Relaxed structures: Im-3m Fe(110) on R-3m KNdTe2(0001)

13 cells of Fe(110) on 4 of KNdTe2(0001), with [1-13] along [11-20]; the film is strained by +1.0% and −3.4% in the plane and +1.3% along its normal. The learned potential PET-MAD placed the film on the substrate, for up to three pairs of terminations. DFT then relaxed up to 6 Å on each side of the interface, with the rest of the substrate held and the rest of the film rigid, and the same atoms of each slab alone.

The interface (Fe78K12Nd12Te24), relaxed in r2SCAN+rVV10:
126
Lattice="-2.2978 3.9799 0 -13.7868 -7.9598 0 0 0 51.2" pbc="T T F"
K -11.512 -3.996 6.85
K -4.619 -0.016 6.85
Te -13.81 -5.323 8.801
Te -11.466 -1.315 8.777
Te -6.917 -1.343 8.801
Te -4.573 2.665 8.777
Nd -13.806 -2.666 10.614
Nd -9.174 -2.648 10.609
Nd -6.913 1.313 10.614
Nd -2.281 1.332 10.609
Te -11.489 -3.98 12.424
Te -6.893 -3.98 12.424
Te -4.596 0 12.424
Te 0 0 12.424
K -13.787 -5.307 14.71
K -9.191 -5.307 14.71
K -6.893 -1.327 14.71
K -2.298 -1.327 14.71
Te -11.489 -6.633 16.996
Te -9.191 -2.653 16.996
Te -4.596 -2.653 16.996
Te -2.298 1.327 16.996
Nd -11.489 -3.98 18.768
Nd -6.893 -3.98 18.768
Nd -4.596 0 18.768
Nd 0 0 18.768
Te -13.787 -5.307 20.54
Te -9.191 -5.307 20.54
Te -6.893 -1.327 20.54
Te -2.298 -1.327 20.54
K -11.489 -6.633 22.826
K -9.191 -2.653 22.826
K -4.596 -2.653 22.826
K -2.298 1.327 22.826
Te -11.489 -3.98 25.111
Te -6.893 -3.98 25.111
Te -4.596 0 25.111
Te 0 0 25.111
Nd -13.789 -5.326 26.91
Nd -11.474 -1.323 26.927
Nd -6.919 -1.32 26.937
Nd -2.287 -1.318 26.921
Te -13.792 -2.691 28.66
Te -9.188 -2.652 28.679
Te -4.621 -2.627 28.681
Te -2.275 1.338 28.655
K -11.485 -4.068 30.834
K -4.582 0.127 30.834
Fe -13.935 -5.567 34.128
Fe -9.354 -3.742 34.139
Fe -13.934 -3.115 34.128
Fe -7.042 -2.809 34.115
Fe -11.65 -2.212 34.149
Fe -4.745 -1.893 34.142
Fe -9.346 -1.286 34.118
Fe -2.456 -0.989 34.136
Fe -7.04 -0.363 34.129
Fe -0.156 -0.063 34.116
Fe -2.456 1.466 34.131
Fe -11.642 -4.649 34.187
Fe -4.747 0.548 34.189
Fe -12.795 -6.339 36.156
Fe -10.493 -5.42 36.173
Fe -15.09 -4.807 36.154
Fe -8.192 -4.498 36.153
Fe -12.797 -3.887 36.169
Fe -10.491 -2.968 36.163
Fe -8.194 -2.049 36.151
Fe -5.902 -1.135 36.16
Fe -3.596 -0.215 36.17
Fe -8.198 0.397 36.155
Fe -1.301 0.705 36.154
Fe -5.902 1.317 36.17
Fe -3.596 2.237 36.159
Fe -13.942 -5.571 38.199
Fe -11.643 -4.654 38.202
Fe -9.343 -3.734 38.2
Fe -13.942 -3.123 38.201
Fe -7.047 -2.816 38.196
Fe -11.641 -2.203 38.201
Fe -4.751 -1.898 38.202
Fe -9.345 -1.286 38.197
Fe -2.45 -0.979 38.201
Fe -7.049 -0.367 38.2
Fe -0.154 -0.061 38.195
Fe -4.749 0.551 38.201
Fe -2.45 1.47 38.2
Fe -12.792 -6.337 40.239
Fe -10.494 -5.418 40.239
Fe -15.09 -4.806 40.239
Fe -8.196 -4.5 40.239
Fe -12.792 -3.888 40.239
Fe -10.494 -2.969 40.239
Fe -8.196 -2.051 40.239
Fe -5.898 -1.132 40.239
Fe -3.601 -0.214 40.239
Fe -8.196 0.398 40.239
Fe -1.303 0.705 40.239
Fe -5.898 1.317 40.239
Fe -3.601 2.235 40.239
Fe -13.941 -5.571 42.284
Fe -11.643 -4.653 42.284
Fe -9.345 -3.735 42.284
Fe -13.941 -3.122 42.284
Fe -7.047 -2.816 42.284
Fe -11.643 -2.204 42.284
Fe -4.749 -1.898 42.284
Fe -9.345 -1.285 42.284
Fe -2.452 -0.979 42.284
Fe -7.047 -0.367 42.284
Fe -0.154 -0.061 42.284
Fe -4.749 0.551 42.284
Fe -2.452 1.47 42.284
Fe -12.792 -6.337 44.328
Fe -10.494 -5.418 44.328
Fe -15.09 -4.806 44.328
Fe -8.196 -4.5 44.328
Fe -12.792 -3.888 44.328
Fe -10.494 -2.969 44.328
Fe -8.196 -2.051 44.328
Fe -5.898 -1.132 44.328
Fe -3.601 -0.214 44.328
Fe -8.196 0.398 44.328
Fe -1.303 0.705 44.328
Fe -5.898 1.317 44.328
Fe -3.601 2.235 44.328

The strained slab of Im-3m Fe(110) alone (Fe78), relaxed in r2SCAN+rVV10:
78
Lattice="-2.2978 3.9799 0 -13.7868 -7.9598 0 0 0 24" pbc="T T F"
Fe -13.941 -5.572 6.912
Fe -11.643 -4.653 6.912
Fe -9.345 -3.735 6.912
Fe -13.94 -3.123 6.912
Fe -7.047 -2.817 6.912
Fe -11.643 -2.204 6.912
Fe -4.749 -1.898 6.912
Fe -9.345 -1.286 6.912
Fe -2.452 -0.98 6.912
Fe -7.047 -0.367 6.912
Fe -0.154 -0.061 6.912
Fe -4.749 0.551 6.912
Fe -2.451 1.47 6.912
Fe -12.792 -6.337 8.934
Fe -10.494 -5.419 8.934
Fe -15.089 -4.806 8.934
Fe -8.196 -4.5 8.934
Fe -12.792 -3.888 8.934
Fe -10.494 -2.969 8.934
Fe -8.196 -2.051 8.934
Fe -5.898 -1.133 8.934
Fe -3.6 -0.214 8.934
Fe -8.196 0.398 8.934
Fe -1.303 0.704 8.934
Fe -5.898 1.317 8.934
Fe -3.6 2.235 8.934
Fe -13.941 -5.572 10.976
Fe -11.643 -4.653 10.976
Fe -9.345 -3.735 10.976
Fe -13.941 -3.122 10.976
Fe -7.047 -2.816 10.976
Fe -11.643 -2.204 10.976
Fe -4.749 -1.898 10.976
Fe -9.345 -1.286 10.976
Fe -2.452 -0.979 10.976
Fe -7.047 -0.367 10.976
Fe -0.154 -0.061 10.976
Fe -4.749 0.551 10.976
Fe -2.452 1.47 10.976
Fe -12.792 -6.337 13.022
Fe -10.494 -5.419 13.022
Fe -15.089 -4.806 13.022
Fe -8.196 -4.5 13.022
Fe -12.792 -3.888 13.022
Fe -10.494 -2.969 13.022
Fe -8.196 -2.051 13.022
Fe -5.898 -1.133 13.022
Fe -3.6 -0.214 13.022
Fe -8.196 0.398 13.022
Fe -1.303 0.704 13.022
Fe -5.898 1.317 13.022
Fe -3.6 2.235 13.022
Fe -13.941 -5.572 15.067
Fe -11.643 -4.653 15.067
Fe -9.345 -3.735 15.067
Fe -13.941 -3.122 15.067
Fe -7.047 -2.816 15.067
Fe -11.643 -2.204 15.067
Fe -4.749 -1.898 15.067
Fe -9.345 -1.286 15.067
Fe -2.452 -0.979 15.067
Fe -7.047 -0.367 15.067
Fe -0.154 -0.061 15.067
Fe -4.749 0.551 15.067
Fe -2.452 1.47 15.067
Fe -12.792 -6.337 17.111
Fe -10.494 -5.419 17.111
Fe -15.089 -4.806 17.111
Fe -8.196 -4.5 17.111
Fe -12.792 -3.888 17.111
Fe -10.494 -2.969 17.111
Fe -8.196 -2.051 17.111
Fe -5.898 -1.133 17.111
Fe -3.6 -0.214 17.111
Fe -8.196 0.398 17.111
Fe -1.303 0.704 17.111
Fe -5.898 1.317 17.111
Fe -3.6 2.235 17.111
